Relaxed structures from a DFT study of B on Ge's site at the intrinsic stacking fault on (111) in Ge (Fd-3m)

They can include metastable forms, forms that only their symmetry keeps from distorting, and reference structures, such as a clean host or a free molecule. Many lattices were held, and may come from another functional. Learned potentials proposed many of the starting structures, and made any amorphous part.

A periodic cell with the fault and a point defect at one site (1 B and 191 Ge atoms, charge -1), relaxed in r2SCAN:
192
Lattice="12.0491 -6.9566 0 0 13.9131 0 0 0 26.2725" pbc="T T T"
Ge 10.043 -3.479 2.447
Ge 0.001 0 2.445
Ge 4.017 -0.001 2.448
Ge 8.034 0 2.442
Ge 2.008 3.477 2.448
Ge 10.042 3.479 2.448
Ge 4.018 6.956 2.441
Ge 8.035 6.956 2.447
Ge 2.01 10.436 2.447
Ge 6.033 -3.483 2.452
Ge 6.018 3.473 2.452
Ge 0.001 6.965 2.452
Ge 8.043 -4.643 3.285
Ge 2.008 -1.159 3.272
Ge 6.027 -1.161 3.267
Ge 10.043 -1.158 3.267
Ge 0.002 2.317 3.272
Ge 4.01 2.314 3.285
Ge 8.033 2.318 3.267
Ge 2.01 5.799 3.267
Ge 6.025 5.796 3.267
Ge 10.044 5.798 3.272
Ge 0.002 9.285 3.285
Ge 4.02 9.275 3.267
Ge 2.004 -1.157 5.735
Ge 6.026 -1.162 5.728
Ge 10.043 -1.157 5.728
Ge 0 2.314 5.735
Ge 8.03 2.319 5.728
Ge 2.007 5.799 5.728
Ge 6.023 5.795 5.728
Ge 10.045 5.8 5.735
Ge 4.019 9.276 5.727
Ge 8.051 -4.648 5.753
Ge 3.999 2.309 5.753
Ge 0 9.296 5.753
Ge 4.016 -2.318 6.548
Ge 0.001 4.637 6.548
Ge 8.034 4.639 6.548
Ge 10.063 -5.809 6.593
Ge 8.037 -2.319 6.55
Ge 1.988 1.148 6.593
Ge 6.023 1.158 6.551
Ge 10.041 1.164 6.55
Ge 4.014 4.637 6.55
Ge 2.01 8.12 6.55
Ge 6.028 8.114 6.55
Ge 0.001 11.619 6.593
Ge 4.01 -2.317 9.005
Ge 8.038 -2.321 9.008
Ge 12.047 -2.324 9.005
Ge 6.017 1.155 9.008
Ge 10.038 1.166 9.008
Ge 4.008 4.635 9.008
Ge 8.035 4.64 9.005
Ge 2.008 8.122 9.007
Ge 6.028 8.111 9.007
Ge 10.093 -5.828 9.063
Ge 1.953 1.128 9.064
Ge 12.048 4.699 9.063
Ge 6.024 -3.478 9.818
Ge 10.043 -3.489 9.829
Ge 4.004 0.003 9.829
Ge 8.032 0.001 9.826
Ge 2.003 3.467 9.829
Ge 6.023 3.479 9.818
Ge 10.048 3.488 9.829
Ge -0.001 6.957 9.818
Ge 4.016 6.957 9.825
Ge 8.043 6.959 9.829
Ge 1.999 10.443 9.829
Ge -0.001 0 10.128
Ge 10.077 -3.556 12.305
Ge 6.031 -3.481 12.294
B 0 0.001 12.304
Ge 3.93 0.007 12.305
Ge 8.032 0.001 12.303
Ge 1.97 3.401 12.305
Ge 6.017 3.475 12.295
Ge 10.089 3.551 12.305
Ge 0 6.964 12.294
Ge 4.016 6.957 12.303
Ge 8.119 6.964 12.305
Ge 1.959 10.506 12.305
Ge 10.29 -5.942 13.021
Ge 1.756 1.015 13.021
Ge 12.048 4.927 13.021
Ge 8.065 -2.35 13.108
Ge 12.047 -2.319 13.103
Ge 5.978 1.146 13.108
Ge 10.051 1.205 13.108
Ge 3.981 4.606 13.108
Ge 8.031 4.637 13.102
Ge 6.068 8.103 13.108
Ge 1.996 8.16 13.108
Ge 4.015 11.594 13.103
Ge 10.079 -5.82 15.518
Ge 1.969 1.137 15.519
Ge 0 11.639 15.518
Ge 4.018 -2.32 15.579
Ge 8.041 -2.326 15.584
Ge 6.014 1.156 15.585
Ge 10.043 1.17 15.584
Ge 0 4.639 15.579
Ge 4.008 4.63 15.584
Ge 8.031 4.636 15.579
Ge 2.006 8.126 15.584
Ge 6.035 8.113 15.584
Ge 6.027 -3.479 16.404
Ge 10.049 -3.504 16.383
Ge 0.001 0 16.442
Ge 3.991 0.006 16.384
Ge 8.033 0 16.399
Ge 2.001 3.453 16.384
Ge 6.023 3.478 16.404
Ge 10.06 3.498 16.383
Ge 0.001 6.958 16.404
Ge 4.017 6.957 16.399
Ge 8.059 6.963 16.383
Ge 1.99 10.455 16.383
Ge 10.044 -3.49 18.848
Ge 4.007 0.001 18.849
Ge 2.006 3.467 18.848
Ge 10.048 3.484 18.848
Ge 8.043 6.958 18.848
Ge 2.001 10.441 18.848
Ge 6.025 -3.479 18.862
Ge 0 -0.001 18.889
Ge 8.033 -0.001 18.859
Ge 6.024 3.477 18.862
Ge 0 6.956 18.862
Ge 4.016 6.956 18.859
Ge 8.036 -4.64 19.681
Ge 2.01 -1.161 19.693
Ge 6.019 -1.156 19.675
Ge 10.042 -1.168 19.675
Ge 0.001 2.319 19.693
Ge 4.015 2.317 19.681
Ge 8.04 2.322 19.675
Ge 2.009 5.789 19.675
Ge 6.031 5.8 19.675
Ge 10.04 5.795 19.693
Ge 0.001 9.277 19.681
Ge 4.011 9.278 19.675
Ge 8.035 -4.64 22.143
Ge 6.023 -1.16 22.141
Ge 10.042 -1.164 22.14
Ge 4.017 2.317 22.144
Ge 8.036 2.319 22.141
Ge 2.009 5.793 22.14
Ge 6.028 5.797 22.14
Ge 0.001 9.275 22.143
Ge 4.015 9.276 22.14
Ge 2.012 -1.163 22.153
Ge 0.001 2.321 22.153
Ge 10.039 5.794 22.153
Ge 10.042 -5.798 22.972
Ge 4.021 -2.321 22.975
Ge 8.033 -2.32 22.965
Ge 2.01 1.159 22.972
Ge 6.027 1.159 22.966
Ge 10.043 1.157 22.965
Ge 0.002 4.639 22.975
Ge 4.02 4.637 22.965
Ge 8.032 4.635 22.975
Ge 2.01 8.114 22.965
Ge 6.025 8.116 22.965
Ge 0.002 11.593 22.972
Ge 10.042 -5.798 25.433
Ge 4.021 -2.322 25.438
Ge 8.035 -2.32 25.429
Ge 2.01 1.158 25.433
Ge 6.026 1.158 25.429
Ge 10.043 1.159 25.429
Ge 0.002 4.64 25.438
Ge 4.018 4.636 25.429
Ge 8.031 4.635 25.438
Ge 2.01 8.115 25.429
Ge 6.026 8.115 25.429
Ge 0.002 11.593 25.433
Ge 6.031 -3.482 26.26
Ge 10.043 -3.479 26.257
Ge 0.002 -0.001 26.256
Ge 4.019 0 26.257
Ge 8.035 -0.001 26.252
Ge 2.011 3.478 26.257
Ge 6.022 3.475 26.261
Ge 10.043 3.477 26.257
Ge 0.002 6.961 26.261
Ge 4.019 6.956 26.252
Ge 8.034 6.956 26.257
Ge 2.01 10.434 26.257

A periodic cell with the fault and a point defect at one site (1 B and 191 Ge atoms, charge -1), relaxed in r2SCAN:
192
Lattice="12.0491 -6.9566 0 0 13.9131 0 0 0 26.2725" pbc="T T T"
Ge 0 0 2.447
Ge 8.033 0 2.449
Ge 4.016 6.956 2.449
Ge 6.036 -3.485 2.462
Ge 10.042 -3.479 2.452
Ge 4.015 -0.001 2.452
Ge 2.007 3.477 2.452
Ge 6.014 3.472 2.462
Ge 10.041 3.479 2.452
Ge 0 6.969 2.462
Ge 8.034 6.956 2.452
Ge 2.008 10.436 2.452
Ge 8.047 -4.645 3.297
Ge 2.008 -1.159 3.273
Ge 6.026 -1.161 3.273
Ge 10.042 -1.158 3.273
Ge 0.001 2.318 3.273
Ge 4.004 2.311 3.297
Ge 8.031 2.319 3.273
Ge 2.008 5.799 3.273
Ge 6.024 5.796 3.273
Ge 10.042 5.798 3.273
Ge 0.001 9.291 3.297
Ge 4.019 9.275 3.273
Ge 1.996 -1.152 5.733
Ge 6.024 -1.164 5.734
Ge 10.044 -1.158 5.734
Ge 0 2.304 5.733
Ge 8.03 2.321 5.734
Ge 2.005 5.798 5.734
Ge 6.025 5.793 5.734
Ge 10.053 5.804 5.733
Ge 4.02 9.277 5.734
Ge 8.064 -4.656 5.769
Ge 3.986 2.301 5.768
Ge 0 9.311 5.768
Ge 4.009 -2.314 6.548
Ge 0 4.628 6.549
Ge 8.041 4.642 6.549
Ge 10.075 -5.817 6.621
Ge 8.037 -2.323 6.551
Ge 1.976 1.14 6.621
Ge 6.019 1.158 6.551
Ge 10.044 1.165 6.551
Ge 4.013 4.633 6.551
Ge 2.007 8.122 6.551
Ge 6.032 8.115 6.551
Ge 0.001 11.633 6.621
Ge 8.066 -2.348 9.007
Ge 5.981 1.143 9.007
Ge 10.048 1.203 9.007
Ge -0.001 4.634 9.007
Ge 3.981 4.608 9.007
Ge 8.034 4.638 9.007
Ge 6.067 8.1 9.007
Ge 2 8.159 9.007
Ge 4.013 11.594 9.007
Ge 10.29 -5.942 9.097
Ge 1.759 1.015 9.097
Ge -0.001 11.88 9.096
Ge 10.077 -3.556 9.805
Ge 6.031 -3.482 9.81
B 0.001 -0.001 9.813
Ge 3.931 0.006 9.805
Ge 8.033 0 9.812
Ge 1.971 3.401 9.805
Ge 6.018 3.474 9.81
Ge 10.089 3.548 9.805
Ge 0.001 6.963 9.81
Ge 4.017 6.956 9.813
Ge 8.118 6.963 9.805
Ge 1.96 10.504 9.805
Ge 0.001 0 11.992
Ge 6.024 -3.477 12.287
Ge 10.044 -3.488 12.281
Ge 4.007 0.003 12.281
Ge 8.034 0 12.289
Ge 2.007 3.469 12.281
Ge 6.027 3.479 12.287
Ge 10.049 3.485 12.281
Ge 0.001 6.955 12.287
Ge 4.018 6.957 12.289
Ge 8.044 6.959 12.281
Ge 2.002 10.442 12.281
Ge 10.092 -5.827 13.052
Ge 4.012 -2.317 13.106
Ge 8.037 -2.323 13.106
Ge 1.957 1.13 13.052
Ge 6.019 1.157 13.106
Ge 10.042 1.164 13.107
Ge 0 4.632 13.107
Ge 4.012 4.634 13.107
Ge 8.037 4.639 13.107
Ge 2.007 8.121 13.106
Ge 6.03 8.114 13.107
Ge 0 11.653 13.052
Ge 10.062 -5.809 15.542
Ge 1.988 1.148 15.542
Ge 0 11.618 15.542
Ge 4.019 -2.32 15.582
Ge 8.037 -2.321 15.583
Ge 6.021 1.158 15.583
Ge 10.042 1.164 15.583
Ge 0.001 4.64 15.582
Ge 4.013 4.635 15.583
Ge 8.032 4.637 15.582
Ge 2.008 8.12 15.583
Ge 6.029 8.114 15.583
Ge 6.027 -3.479 16.408
Ge 10.046 -3.491 16.393
Ge 0.001 0 16.414
Ge 4.004 0.004 16.393
Ge 8.034 0 16.407
Ge 2.006 3.465 16.393
Ge 6.024 3.478 16.408
Ge 10.052 3.488 16.393
Ge 0.001 6.959 16.408
Ge 4.018 6.957 16.407
Ge 8.047 6.96 16.393
Ge 2 10.445 16.393
Ge 6.025 -3.479 18.866
Ge 10.041 -3.485 18.856
Ge 0 0 18.872
Ge 4.011 0.002 18.856
Ge 8.033 0 18.866
Ge 2.007 3.472 18.856
Ge 6.024 3.478 18.866
Ge 10.046 3.482 18.856
Ge 0 6.956 18.866
Ge 4.016 6.956 18.866
Ge 8.038 6.959 18.856
Ge 2.003 10.438 18.856
Ge 8.034 -4.638 19.687
Ge 2.009 -1.16 19.69
Ge 6.021 -1.157 19.684
Ge 10.042 -1.164 19.684
Ge 0 2.319 19.691
Ge 4.016 2.318 19.687
Ge 8.037 2.322 19.684
Ge 2.008 5.792 19.684
Ge 6.029 5.799 19.684
Ge 10.041 5.797 19.69
Ge 0.001 9.277 19.687
Ge 4.013 9.278 19.684
Ge 8.033 -4.638 22.149
Ge 6.022 -1.159 22.148
Ge 10.041 -1.162 22.148
Ge 4.016 2.318 22.149
Ge 8.035 2.32 22.148
Ge 2.008 5.794 22.148
Ge 6.027 5.798 22.148
Ge 0 9.275 22.149
Ge 4.014 9.277 22.148
Ge 2.01 -1.161 22.153
Ge 0 2.32 22.153
Ge 10.039 5.796 22.153
Ge 10.041 -5.797 22.975
Ge 4.018 -2.319 22.98
Ge 8.032 -2.318 22.972
Ge 2.009 1.16 22.975
Ge 6.026 1.161 22.972
Ge 10.042 1.158 22.973
Ge 0 4.639 22.98
Ge 4.018 4.638 22.973
Ge 8.032 4.637 22.98
Ge 2.008 8.115 22.972
Ge 6.024 8.117 22.972
Ge 0 11.594 22.975
Ge 10.041 -5.797 25.437
Ge 4.019 -2.321 25.444
Ge 8.033 -2.319 25.435
Ge 2.009 1.159 25.437
Ge 6.025 1.16 25.435
Ge 10.041 1.159 25.436
Ge 0 4.641 25.444
Ge 4.017 4.637 25.436
Ge 8.03 4.636 25.444
Ge 2.008 8.116 25.435
Ge 6.025 8.116 25.435
Ge 0 11.594 25.437
Ge 6.03 -3.481 26.269
Ge 10.04 -3.478 26.262
Ge 0.001 0 26.26
Ge 4.018 0.001 26.262
Ge 8.033 0 26.259
Ge 2.01 3.479 26.262
Ge 6.02 3.476 26.269
Ge 10.042 3.477 26.262
Ge 0.001 6.962 26.269
Ge 4.017 6.957 26.259
Ge 8.032 6.958 26.262
Ge 2.008 10.434 26.262

A periodic cell with the fault and a point defect at one site (1 B and 191 Ge atoms, charge -1), relaxed in r2SCAN:
192
Lattice="12.0491 -6.9566 0 0 13.9131 0 0 0 26.2725" pbc="T T T"
Ge 10.052 -3.483 0.007
Ge 6.018 3.474 0.007
Ge 2.01 10.445 0.007
Ge 6.028 -3.477 2.449
Ge 8.034 -0.002 2.449
Ge 10.04 3.479 2.45
Ge 0.003 6.958 2.449
Ge 4.016 6.958 2.449
Ge 8.034 6.955 2.45
Ge 10.06 -3.488 2.475
Ge 0.006 0.003 2.456
Ge 4.013 0.003 2.456
Ge 2.009 3.473 2.456
Ge 6.008 3.468 2.475
Ge 2.01 10.455 2.475
Ge 8.036 -4.639 3.272
Ge 6.024 -1.157 3.271
Ge 10.045 -1.159 3.272
Ge 2.01 -1.134 3.315
Ge 0.023 2.307 3.315
Ge 3.997 2.307 3.315
Ge 8.033 2.318 3.272
Ge 2.01 5.795 3.271
Ge 6.024 5.797 3.272
Ge 10.045 5.799 3.272
Ge 0.001 9.278 3.272
Ge 4.019 9.278 3.272
Ge 8.037 -4.639 5.732
Ge 6.015 -1.154 5.732
Ge 10.044 -1.161 5.732
Ge 8.029 2.317 5.732
Ge 2.008 5.786 5.732
Ge 6.021 5.795 5.732
Ge 10.051 5.803 5.732
Ge 0.001 9.279 5.732
Ge 4.017 9.279 5.732
Ge 2.008 -1.096 5.789
Ge 0.055 2.287 5.789
Ge 3.961 2.287 5.789
Ge 8.027 -2.315 6.539
Ge 10.042 1.16 6.546
Ge 4.019 4.624 6.55
Ge 8.039 4.641 6.539
Ge 2.009 8.109 6.539
Ge 6.025 8.117 6.546
Ge 10.052 -5.788 6.55
Ge 12.047 -2.332 6.55
Ge 6.014 1.169 6.55
Ge 0.014 11.599 6.55
Ge 4.003 11.599 6.55
Ge 2.008 1.16 6.847
Ge 10.123 -5.809 9.005
Ge 8.026 -2.317 8.996
Ge 3.982 -2.241 9.006
Ge 5.938 1.148 9.005
B 2.005 1.158 8.998
Ge 10.038 1.159 9.004
Ge 0.05 4.57 9.005
Ge 3.963 4.569 9.005
Ge 8.036 4.64 8.996
Ge 2.006 8.11 8.996
Ge 6.023 8.115 9.004
Ge 0.031 11.672 9.006
Ge 0.247 0.143 9.715
Ge 3.766 0.144 9.715
Ge 2.007 3.191 9.715
Ge 10.043 -3.48 9.796
Ge 5.993 -3.448 9.806
Ge 7.989 0.011 9.806
Ge 6.021 3.477 9.797
Ge 10.071 3.508 9.806
Ge 0.009 6.915 9.806
Ge 4.004 6.914 9.806
Ge 8.073 6.968 9.806
Ge 2.007 10.438 9.797
Ge 0.038 0.023 12.216
Ge 3.976 0.023 12.215
Ge 2.007 3.433 12.215
Ge 6.017 -3.471 12.282
Ge 10.039 -3.478 12.275
Ge 8.022 0.003 12.282
Ge 6.025 3.479 12.275
Ge 10.047 3.485 12.282
Ge 0.001 6.947 12.282
Ge 4.013 6.947 12.282
Ge 8.041 6.96 12.282
Ge 2.008 10.434 12.275
Ge 10.065 -5.804 13.084
Ge 4.008 -2.293 13.083
Ge 8.03 -2.319 13.105
Ge 2.006 1.159 13.144
Ge 5.997 1.152 13.083
Ge 10.039 1.159 13.101
Ge 0.017 4.619 13.083
Ge 3.996 4.618 13.083
Ge 8.031 4.638 13.105
Ge 2.006 8.115 13.105
Ge 6.023 8.116 13.101
Ge 0.005 11.619 13.084
Ge 10.05 -5.8 15.568
Ge 4.014 -2.309 15.568
Ge 8.034 -2.32 15.582
Ge 2.007 1.16 15.609
Ge 6.014 1.156 15.567
Ge 10.04 1.159 15.58
Ge 0.007 4.631 15.567
Ge 4.008 4.631 15.567
Ge 8.03 4.637 15.582
Ge 2.007 8.118 15.582
Ge 6.024 8.116 15.58
Ge 0.001 11.604 15.568
Ge 6.02 -3.474 16.402
Ge 10.046 -3.481 16.399
Ge -0.001 0 16.419
Ge 4.017 0 16.419
Ge 8.028 0.003 16.402
Ge 2.008 3.48 16.418
Ge 6.019 3.476 16.399
Ge 10.045 3.482 16.402
Ge 0.001 6.952 16.401
Ge 4.016 6.952 16.401
Ge 8.038 6.959 16.402
Ge 2.008 10.441 16.399
Ge 6.023 -3.477 18.864
Ge 10.043 -3.479 18.861
Ge 4.019 -0.002 18.876
Ge 8.031 0.001 18.863
Ge 2.008 3.482 18.876
Ge 6.023 3.477 18.861
Ge 10.042 3.479 18.864
Ge 0 6.955 18.864
Ge 4.016 6.955 18.863
Ge 8.035 6.957 18.864
Ge 12.046 6.955 18.876
Ge 2.008 10.437 18.861
Ge 8.034 -4.636 19.686
Ge 2.009 -1.16 19.693
Ge 6.028 -1.161 19.697
Ge 10.041 -1.16 19.686
Ge 0 2.32 19.693
Ge 4.018 2.32 19.693
Ge 8.033 2.32 19.686
Ge 2.009 5.8 19.696
Ge 6.026 5.797 19.686
Ge 10.039 5.796 19.697
Ge 0.002 9.275 19.686
Ge 4.016 9.276 19.686
Ge 8.035 -4.637 22.15
Ge 2.009 -1.16 22.155
Ge 6.029 -1.161 22.16
Ge 10.043 -1.16 22.15
Ge 0.001 2.319 22.155
Ge 4.018 2.319 22.155
Ge 8.033 2.319 22.15
Ge 2.009 5.801 22.16
Ge 6.025 5.796 22.15
Ge 10.039 5.795 22.16
Ge 0.002 9.276 22.15
Ge 4.017 9.276 22.15
Ge 10.042 -5.796 22.979
Ge 4.018 -2.319 22.979
Ge 8.039 -2.321 22.983
Ge 2.01 1.16 22.977
Ge 6.027 1.16 22.979
Ge 10.043 1.16 22.973
Ge 0.002 4.638 22.979
Ge 4.018 4.638 22.979
Ge 8.03 4.635 22.983
Ge 2.01 8.122 22.983
Ge 6.026 8.116 22.973
Ge 0.002 11.594 22.979
Ge 10.044 -5.797 25.442
Ge 4.018 -2.317 25.442
Ge 8.042 -2.323 25.447
Ge 2.01 1.16 25.438
Ge 6.025 1.159 25.442
Ge 10.042 1.16 25.436
Ge 0.003 4.637 25.442
Ge 4.017 4.637 25.442
Ge 8.027 4.634 25.447
Ge 2.01 8.125 25.447
Ge 6.026 8.116 25.436
Ge 0.002 11.596 25.442
Ge 6.028 -3.478 26.261
Ge 0.004 0.001 26.266
Ge 4.017 0.002 26.266
Ge 8.036 0 26.261
Ge 2.01 3.477 26.266
Ge 10.042 3.478 26.261
Ge 0.003 6.958 26.261
Ge 4.018 6.958 26.261
Ge 8.034 6.956 26.261

A periodic cell with the fault and a point defect at one site (1 B and 191 Ge atoms, charge -1), relaxed in r2SCAN:
192
Lattice="12.0491 -6.9566 0 0 13.9131 0 0 0 26.2725" pbc="T T T"
Ge 0 0.001 0.287
Ge 6.02 -3.476 2.444
B 0 0 2.44
Ge 8.032 0.001 2.445
Ge 6.029 3.481 2.444
Ge 10.074 3.556 2.45
Ge 8.116 6.947 2.45
Ge -0.001 6.952 2.445
Ge 4.016 6.956 2.445
Ge 10.091 -3.544 2.45
Ge 3.933 -0.01 2.45
Ge 1.958 3.412 2.45
Ge 1.976 10.512 2.45
Ge 8.038 -4.639 3.242
Ge 10.049 -1.199 3.248
Ge 5.984 -1.146 3.247
Ge 1.763 -1.017 3.155
Ge 0 2.035 3.155
Ge 4.013 2.317 3.242
Ge 8.066 2.348 3.247
Ge 2 5.756 3.247
Ge 6.066 5.811 3.247
Ge 10.288 5.941 3.154
Ge 0.001 9.282 3.242
Ge 3.985 9.304 3.247
Ge 1.975 -1.139 5.634
Ge 0 2.281 5.634
Ge 10.074 5.818 5.634
Ge 8.041 -4.642 5.704
Ge 6.018 -1.158 5.706
Ge 10.043 -1.164 5.706
Ge 4.009 2.315 5.705
Ge 8.037 2.324 5.706
Ge 2.006 5.792 5.706
Ge 6.031 5.799 5.706
Ge 0 9.286 5.705
Ge 4.013 9.281 5.706
Ge 10.054 -5.803 6.522
Ge 3.986 -2.3 6.488
Ge 8.03 -2.321 6.521
Ge 1.997 1.154 6.522
Ge 6.024 1.164 6.521
Ge 10.046 1.16 6.521
Ge 0 4.603 6.488
Ge 4.02 4.636 6.521
Ge 8.065 4.657 6.488
Ge 2.005 8.116 6.521
Ge 6.026 8.121 6.521
Ge 0.001 11.61 6.522
Ge 10.041 -5.797 8.98
Ge 4.001 -2.31 8.958
Ge 8.03 -2.318 8.981
Ge 2.006 1.16 8.98
Ge 6.024 1.162 8.98
Ge 10.041 1.158 8.981
Ge -0.001 4.622 8.958
Ge 4.017 4.638 8.98
Ge 8.046 4.647 8.958
Ge 2.006 8.115 8.981
Ge 6.023 8.118 8.98
Ge -0.001 11.596 8.98
Ge 6.013 -3.471 9.794
Ge 10.04 -3.479 9.805
Ge 0 0.001 9.81
Ge 4.015 0.002 9.805
Ge 8.032 0.001 9.806
Ge 2.008 3.477 9.805
Ge 6.036 3.486 9.794
Ge 10.043 3.48 9.805
Ge 0 6.945 9.794
Ge 4.016 6.958 9.806
Ge 8.034 6.959 9.805
Ge 2.006 10.437 9.805
Ge 6.02 -3.474 12.277
Ge 10.042 -3.476 12.285
Ge 0.001 0.001 12.287
Ge 4.017 0.001 12.284
Ge 8.033 0.001 12.285
Ge 2.008 3.48 12.284
Ge 6.029 3.482 12.277
Ge 10.041 3.48 12.284
Ge 0 6.953 12.277
Ge 4.017 6.958 12.285
Ge 8.033 6.957 12.284
Ge 2.009 10.436 12.285
Ge 10.04 -5.796 13.116
Ge 4.015 -2.318 13.119
Ge 8.03 -2.319 13.113
Ge 2.008 1.161 13.116
Ge 6.024 1.163 13.113
Ge 10.042 1.159 13.113
Ge -0.001 4.638 13.119
Ge 4.018 4.637 13.113
Ge 8.033 4.639 13.119
Ge 2.005 8.116 13.113
Ge 6.024 8.119 13.113
Ge -0.001 11.594 13.116
Ge 10.041 -5.796 15.594
Ge 4.018 -2.318 15.6
Ge 8.033 -2.319 15.593
Ge 2.008 1.161 15.594
Ge 6.024 1.162 15.593
Ge 10.042 1.161 15.593
Ge 0 4.641 15.6
Ge 4.017 4.638 15.593
Ge 8.031 4.638 15.6
Ge 2.007 8.117 15.593
Ge 6.025 8.118 15.593
Ge 0 11.595 15.594
Ge 6.028 -3.478 16.427
Ge 10.041 -3.477 16.423
Ge 0.001 0.002 16.421
Ge 4.017 0.003 16.424
Ge 8.034 0.002 16.419
Ge 2.01 3.48 16.424
Ge 6.022 3.478 16.427
Ge 10.042 3.48 16.423
Ge 0.001 6.962 16.427
Ge 4.017 6.958 16.419
Ge 8.034 6.959 16.423
Ge 2.008 10.436 16.423
Ge 6.031 -3.481 18.89
Ge 10.041 -3.478 18.884
Ge -0.001 0.001 18.881
Ge 4.014 0 18.885
Ge 8.032 0.001 18.879
Ge 2.007 3.478 18.884
Ge 6.017 3.475 18.89
Ge 10.041 3.48 18.884
Ge 0 6.965 18.89
Ge 4.016 6.957 18.88
Ge 8.034 6.957 18.884
Ge 2.007 10.437 18.884
Ge 8.041 -4.641 19.721
Ge 2.006 -1.157 19.709
Ge 6.025 -1.159 19.704
Ge 10.041 -1.158 19.704
Ge 0 2.318 19.709
Ge 4.008 2.315 19.721
Ge 8.032 2.32 19.704
Ge 2.008 5.799 19.704
Ge 6.024 5.798 19.704
Ge 10.043 5.799 19.709
Ge 0 9.286 19.721
Ge 4.017 9.276 19.704
Ge 8.049 -4.647 22.189
Ge 2.003 -1.156 22.172
Ge 6.024 -1.161 22.165
Ge 10.042 -1.158 22.165
Ge -0.001 2.314 22.172
Ge 3.999 2.309 22.189
Ge 8.031 2.32 22.165
Ge 2.006 5.799 22.165
Ge 6.024 5.796 22.165
Ge 10.045 5.801 22.172
Ge 0 9.296 22.189
Ge 4.018 9.277 22.165
Ge 10.062 -5.808 23.03
Ge 4.014 -2.317 22.988
Ge 8.035 -2.319 22.987
Ge 1.987 1.148 23.03
Ge 6.023 1.159 22.987
Ge 10.041 1.163 22.987
Ge 0 4.636 22.988
Ge 4.014 4.638 22.987
Ge 8.035 4.64 22.988
Ge 2.008 8.119 22.987
Ge 6.026 8.116 22.987
Ge 0 11.62 23.03
Ge 4.007 -2.313 25.448
Ge 8.035 -2.32 25.446
Ge 6.021 1.159 25.447
Ge 10.042 1.164 25.446
Ge 0 4.627 25.448
Ge 4.014 4.636 25.447
Ge 8.042 4.643 25.448
Ge 2.008 8.12 25.447
Ge 6.028 8.115 25.446
Ge 10.095 -5.827 25.503
Ge 1.954 1.129 25.504
Ge 0 11.657 25.504
Ge 6.019 -3.474 26.256
Ge 10.038 -3.491 26.266
Ge 4.007 0.01 26.266
Ge 8.033 0.001 26.259
Ge 2.012 3.466 26.266
Ge 6.031 3.482 26.257
Ge 10.055 3.483 26.265
Ge 0 6.951 26.257
Ge 4.017 6.957 26.259
Ge 8.043 6.967 26.265
Ge 1.996 10.439 26.265
